Relaxed surfaces of Cs2SiSe3 (C2/m)

Miller indices refer to the conventional cell with roughly a = 14.1 Å, b = 7.4 Å, c = 10.2 Å, beta = 123.9°. A slab's termination, or an adsorbate's site, needn't be the most stable one. Unless it was free, the lattice is the bulk crystal's, which may come from another functional.

A (11-1) slab (8 Cs, 12 Se and 4 Si atoms), relaxed in PBEsol:
24
Lattice="7.9532 0 0 0.6295 9.2204 0 0 0 26.7968" pbc="T T F"
Cs 2.123 5.959 8.39
Se 4.63 3.626 8.763
Se 5.805 7.196 8.917
Cs 7.015 1.178 9.238
Si 5.765 5.092 9.968
Se 2.667 8.776 10.278
Se 7.781 4.392 10.656
Si 4.683 7.995 10.824
Cs 2.735 2.624 11.761
Se 4.504 5.863 11.82
Se 5.277 0.13 12.104
Cs 0.645 7.15 12.842
Cs 6.425 3.272 13.955
Se 1.163 1.071 14.693
Se 2.566 4.559 14.977
Cs 4.335 7.798 15.036
Si 2.387 2.427 15.973
Se 7.243 6.03 16.141
Se 4.403 1.646 16.519
Si 1.305 5.331 16.828
Cs 7.378 0.024 17.559
Se 1.265 3.226 17.88
Se 2.44 6.796 18.034
Cs 4.947 4.463 18.407

A (110) slab (8 Cs, 12 Se and 4 Si atoms), relaxed in PBEsol:
24
Lattice="7.9532 0 0 -2.7356 8.8277 0 0 0 27.7253" pbc="T T F"
Cs 5.766 4.664 8.328
Se 5.536 1.258 8.758
Se -1.772 8.38 9.367
Si 7.42 1.32 9.917
Cs 1.669 6.96 9.913
Se 0.532 3.284 9.964
Se 4.532 5.626 11.453
Si -2.254 7.537 11.494
Cs 3.295 1.947 11.695
Se 7.046 0.498 12.111
Se -0.416 7.469 12.768
Cs -0.867 3.981 13.307
Cs 2.719 6.835 14.418
Se 2.268 3.347 14.957
Se 5.495 1.491 15.614
Cs 1.293 0.042 16.03
Si 4.107 3.279 16.231
Se 5.273 5.191 16.272
Si 5.122 0.669 17.808
Cs 0.183 3.856 17.812
Se 1.32 7.533 17.762
Se 3.625 2.437 18.358
Se 7.006 0.731 18.968
Cs 4.039 6.153 19.397

A (110) slab (12 Cs, 18 Se and 6 Si atoms), relaxed in PBEsol:
36
Lattice="7.9532 0 0 -2.7356 8.8277 0 0 0 33.9097" pbc="T T F"
Cs 5.794 4.686 8.332
Se 5.522 1.296 8.787
Se -1.806 8.384 9.34
Si 7.419 1.338 9.927
Cs 1.684 6.974 9.871
Se 0.549 3.29 9.973
Se 4.528 5.629 11.442
Si -2.257 7.54 11.472
Cs 3.306 1.982 11.745
Se 7.062 0.504 12.122
Se -0.394 7.467 12.708
Cs -0.864 4.007 13.328
Cs 2.679 6.807 14.397
Se 2.202 3.353 15.031
Se 5.472 1.517 15.539
Cs 1.133 0.03 15.845
Si 4.095 3.312 16.209
Se 5.242 5.217 16.267
Se 1.198 7.589 17.643
Si 5.081 0.666 17.701
Cs 0.09 3.948 18.064
Se 3.704 2.461 18.37
Se 6.974 0.625 18.879
Cs 3.762 5.999 19.513
Cs -0.649 8.799 20.582
Se -1.119 5.339 21.202
Se 2.114 3.474 21.788
Cs 5.87 1.996 22.165
Si 0.745 5.266 22.438
Se 1.912 7.177 22.468
Se 0.674 0.688 23.937
Si 1.757 2.64 23.983
Cs 4.756 5.832 24.039
Se 0.293 4.421 24.57
Se 3.654 2.682 25.123
Cs 0.647 8.12 25.577

A (001) slab (8 Cs, 12 Se and 4 Si atoms), relaxed in PBEsol:
24
Lattice="7.3162 0 0 -3.6581 7.062 0 0 0 31.346" pbc="T T F"
Se 0 5.116 8.095
Cs 3.658 4.636 8.37
Se 3.658 1.491 9.674
Si 0 6.343 9.932
Cs 0 2.126 10.084
Se -1.737 5.685 11.408
Se 1.737 5.685 11.408
Si 0 5.215 12.929
Cs 3.658 2.695 13.057
Se 0 3.05 13.465
Cs 3.658 6.757 14.449
Se 0 6.605 14.664
Se 3.658 3.961 16.682
Cs 0 3.809 16.897
Se 0 0.454 17.881
Cs 3.658 0.809 18.289
Si 3.658 5.351 18.417
Se -1.921 4.881 19.938
Se 1.921 4.881 19.938
Cs 0 1.378 21.262
Si 3.658 4.223 21.414
Se 3.658 2.013 21.672
Cs 0 5.93 22.976
Se 3.658 5.45 23.251

A (20-1) slab (8 Cs, 12 Se and 4 Si atoms), relaxed in PBEsol:
24
Lattice="7.3162 0 0 -3.6581 8.4871 0 0 0 29.2874" pbc="T T F"
Se 0 5.338 8.625
Cs 3.658 5.507 8.643
Cs 0 1.954 9.696
Se 3.658 2.137 9.91
Si 0 5.958 10.755
Se -1.742 7.497 11.21
Se 1.742 7.497 11.21
Si 3.658 0.578 11.487
Se 0 4.334 12.287
Cs 3.658 4.585 12.593
Se 3.658 1.269 13.611
Cs 0 0.981 14.168
Cs 0 6.519 15.119
Se 3.658 6.231 15.677
Cs 3.658 2.915 16.695
Se 0 3.166 17
Si 3.658 6.922 17.801
Se 1.742 0.003 18.078
Se 5.574 0.003 18.078
Si 0 1.542 18.533
Se 3.658 5.363 19.377
Cs 0 5.547 19.592
Cs 3.658 1.993 20.644
Se 0 2.162 20.662

A (021) slab (16 Cs, 24 Se and 8 Si atoms), relaxed in PBEsol:
48
Lattice="9.2419 0 0 1.8124 14.0071 0 0 0 30.7203" pbc="T T F"
Cs 3.595 5.921 8.389
Se 9.443 7.312 8.875
Se 5.848 8.333 9.18
Se 6.686 4.667 9.393
Si 7.313 6.761 9.747
Cs 8.1 10.823 9.741
Si 10.14 7.509 11.092
Cs 9.387 3.357 11.172
Se 1.531 9.598 11.554
Cs 2.942 12.722 11.647
Se 2.393 5.959 11.707
Se 7.008 0.468 11.945
Se 8.033 7.014 12.011
Se 3.321 1.367 12.181
Cs 4.704 8.524 12.584
Se 6.204 11.784 12.623
Cs 5.391 4.143 12.838
Si 6.699 13.953 12.857
Si 7.69 0.774 14.182
Se 8.282 2.896 14.546
Cs 8.943 10.337 14.524
Se 1.717 13.251 14.889
Cs 9.943 6.083 15.005
Se 5.547 0.384 15.075
Se 6.603 7.557 15.646
Cs 2.207 1.857 15.715
Se 3.003 8.697 15.832
Se 3.868 5.045 16.174
Cs 5.02 11.611 16.196
Si 4.46 7.166 16.538
Cs 6.759 3.798 17.882
Si 7.264 7.994 17.863
Se 7.758 10.163 18.097
Cs 9.259 13.424 18.136
Se 8.829 6.573 18.539
Se 4.117 0.926 18.709
Se 5.142 7.473 18.776
Se 0.516 1.981 19.014
Cs 1.778 9.226 19.073
Se 3.19 12.35 19.167
Cs 2.763 4.583 19.548
Si 2.011 0.431 19.628
Si 4.837 1.179 20.974
Cs 5.863 11.124 20.98
Se 5.465 3.273 21.328
Se 8.115 13.615 21.541
Se 2.707 0.629 21.845
Cs 8.555 2.02 22.331

A (021) slab (24 Cs, 36 Se and 12 Si atoms), relaxed in PBEsol:
72
Lattice="9.2419 0 0 1.8124 14.0071 0 0 0 37.4286" pbc="T T F"
Cs 3.56 5.947 8.34
Se 9.398 7.3 8.822
Se 5.812 8.351 9.14
Se 6.624 4.684 9.4
Si 7.272 6.779 9.716
Cs 8.026 10.855 9.784
Si 10.114 7.52 11.03
Cs 9.356 3.357 11.108
Se 1.525 9.61 11.458
Se 2.357 5.964 11.655
Cs 2.937 12.726 11.682
Se 6.997 0.396 11.974
Se 8.009 7.06 11.971
Se 3.33 1.362 12.221
Cs 4.658 8.532 12.55
Se 6.161 11.771 12.726
Cs 5.366 4.172 12.852
Si 6.687 13.936 12.914
Si 7.695 0.742 14.198
Se 8.307 2.87 14.487
Cs 8.964 10.288 14.478
Cs 9.908 6.056 14.943
Se 1.72 13.227 14.93
Se 5.563 0.38 15.126
Se 6.524 7.498 15.536
Cs 2.212 1.849 15.731
Se 2.934 8.669 15.809
Se 3.782 5.012 16.206
Cs 4.965 11.544 16.322
Si 4.395 7.136 16.483
Cs 6.683 3.612 17.707
Si 7.223 7.928 17.738
Se 7.809 10.068 17.975
Cs 9.325 13.267 18.195
Se 8.723 6.437 18.422
Se 4.144 0.799 18.727
Se 5.11 7.516 18.701
Se 0.531 1.879 19.007
Cs 1.741 9.055 19.234
Se 3.258 12.254 19.454
Si 2.031 0.387 19.691
Cs 2.571 4.703 19.722
Si 4.859 1.179 20.945
Cs 6.101 10.778 21.106
Se 5.472 3.303 21.222
Se 8.133 13.653 21.619
Cs 7.042 6.466 21.697
Se 2.73 0.817 21.892
Se 3.691 7.935 22.303
Cs 8.589 2.259 22.485
Se 9.347 9.095 22.498
Se 0.947 5.445 22.942
Cs 2.102 12.034 22.951
Si 1.559 7.574 23.231
Si 4.38 8.386 24.514
Cs 3.888 4.143 24.577
Se 4.905 10.551 24.703
Cs 6.408 13.79 24.878
Se 5.924 6.953 25.207
Se 1.245 1.255 25.457
Se 2.257 7.919 25.455
Cs 8.13 9.596 25.747
Se 6.898 2.351 25.774
Se 9.542 12.712 25.971
Cs 9.14 4.958 26.321
Si 8.382 0.795 26.399
Cs 3.041 11.467 27.645
Si 1.982 1.536 27.713
Se 2.63 3.631 28.029
Se 5.255 13.972 28.288
Se 9.098 1.015 28.606
Cs 5.694 2.368 29.089

A (100) slab (8 Cs, 12 Se and 4 Si atoms), relaxed in PBEsol with the first 8 atoms held:
24
Lattice="7.3162 0 0 0 10.2543 0 0 0 27.9551" pbc="T T F"
Se 3.658 3.089 12.711
Si 3.658 5.312 12.66
Cs 0 3.162 13.02
Se 1.921 6.208 13.978
Se 5.395 6.208 13.978
Cs 0 9.253 14.935
Se 3.658 9.326 15.244
Si 3.658 7.103 15.295
Se 5.415 10.061 8.533
Cs 3.496 2.994 9.119
Se 7.174 3.07 9.398
Si 6.777 0.955 9.757
Cs 7.125 6.937 10.14
Se 3.578 6.2 10.617
Se 0.342 10.216 11.516
Cs 3.844 9.53 11.78
Cs 3.472 2.885 16.175
Se 6.974 2.2 16.439
Se 3.738 6.215 17.338
Cs 0.191 5.478 17.815
Si 0.539 1.206 18.198
Se 0.142 9.345 18.557
Cs 3.82 9.421 18.836
Se 1.902 2.355 19.422

A (22-1) slab (16 Cs, 24 Se and 8 Si atoms), relaxed in PBEsol:
48
Lattice="7.9532 0 0 -2.1061 16.843 0 0 0 29.8452" pbc="T T F"
Cs 1.843 6.998 8.27
Se 6.362 8.555 8.634
Se 2.938 10.173 8.914
Se 4.637 5.211 9.406
Cs 3.065 13.455 9.551
Si 4.901 9.882 9.904
Si 5.893 6.866 10.175
Se 5.898 11.756 10.624
Cs 6.802 2.828 10.744
Se -0.156 6.172 11.157
Se 4.719 8.281 11.654
Cs 0.595 9.657 11.693
Se 3.045 16.443 11.689
Cs -0.975 15.044 11.832
Se 1.971 1.638 12.084
Cs 2.784 5.082 12.585
Se 1.767 13.085 12.799
Si 3.877 1.063 13.065
Si 2.842 14.917 13.476
Se 5.131 2.721 13.865
Cs 4.46 11.089 13.898
Cs 6.415 6.284 14.564
Se 4.757 14.587 14.566
Se 1.389 16.282 14.726
Se 2.946 7.931 15.119
Cs 0.025 1.086 15.281
Se -0.423 9.626 15.279
Cs -0.126 13.124 15.947
Se 1.31 4.649 15.98
Si 1.492 9.296 16.369
Si 2.563 6.306 16.78
Se 2.568 11.127 17.046
Cs 3.657 2.287 17.261
Se 4.47 5.731 17.761
Cs 5.31 9.168 18.013
Se 1.289 7.77 18.156
Cs 3.739 14.555 18.152
Se -0.384 15.931 18.191
Se 6.597 1.198 18.688
Cs -0.362 4.542 19.102
Se 6.39 12.457 19.221
Si 0.547 0.503 19.67
Si -0.567 14.331 19.941
Cs 1.269 10.757 20.294
Se 1.804 2.158 20.439
Se 1.397 14.04 20.931
Se 5.926 15.658 21.211
Cs 4.597 0.372 21.575

A (13-2) slab (20 Cs, 30 Se and 10 Si atoms), relaxed in PBEsol with the first 24 atoms held:
60
Lattice="9.2419 0 0 1.2707 21.4618 0 0 0 28.8936" pbc="T T F"
Se 10.224 17.856 12.607
Cs 2.468 21.067 12.568
Si 9.585 15.728 12.784
Se 7.033 1.082 12.888
Se 3.458 2.329 12.977
Cs 5.449 5.281 13.217
Cs 9.056 11.391 13.488
Se 1.804 14.343 13.728
Se 7.471 15.59 13.817
Si 4.919 0.944 13.92
Cs 4.065 17.067 14.136
Se 5.551 20.278 14.098
Se 8.412 4.021 14.796
Cs 0.656 7.232 14.757
Si 7.772 1.893 14.973
Se 6.492 8.709 15.077
Se 2.917 9.956 15.166
Cs 4.907 12.908 15.406
Cs 8.514 19.018 15.677
Se 9.233 0.508 15.917
Se 5.658 1.755 16.006
Si 4.378 8.571 16.109
Cs 2.253 3.232 16.325
Se 3.738 6.443 16.287
Cs 3.62 6.284 8.276
Se 9.442 7.483 8.54
Se 5.906 8.74 8.632
Cs 7.979 11.415 9.055
Si 7.313 7.281 9.533
Se 6.583 5.191 9.693
Cs 2.959 13.582 10.49
Si 0.947 8.21 10.627
Se 1.646 10.327 10.551
Se 8.82 15.013 10.674
Se 5.23 16.149 10.796
Cs 7.282 18.852 11.223
Cs 9.421 4.13 11.354
Se 2.406 6.784 11.558
Se 8.089 8.022 11.67
Si 6.726 14.796 11.706
Se 6.093 12.658 11.872
Cs 4.689 9.451 11.977
Cs 9.273 14.848 16.916
Se 7.869 11.641 17.021
Si 7.237 9.502 17.187
Se 5.873 16.277 17.224
Se 2.315 17.515 17.336
Cs 4.542 20.169 17.54
Cs 6.681 5.446 17.671
Se 8.733 8.149 18.098
Se 5.142 9.286 18.22
Se 3.074 13.972 18.342
Si 3.774 16.088 18.267
Cs 1.762 10.716 18.404
Se 7.38 19.108 19.2
Si 6.65 17.018 19.36
Cs 5.983 12.884 19.839
Se 8.056 15.559 20.262
Se 4.521 16.816 20.353
Cs 1.101 18.015 20.618
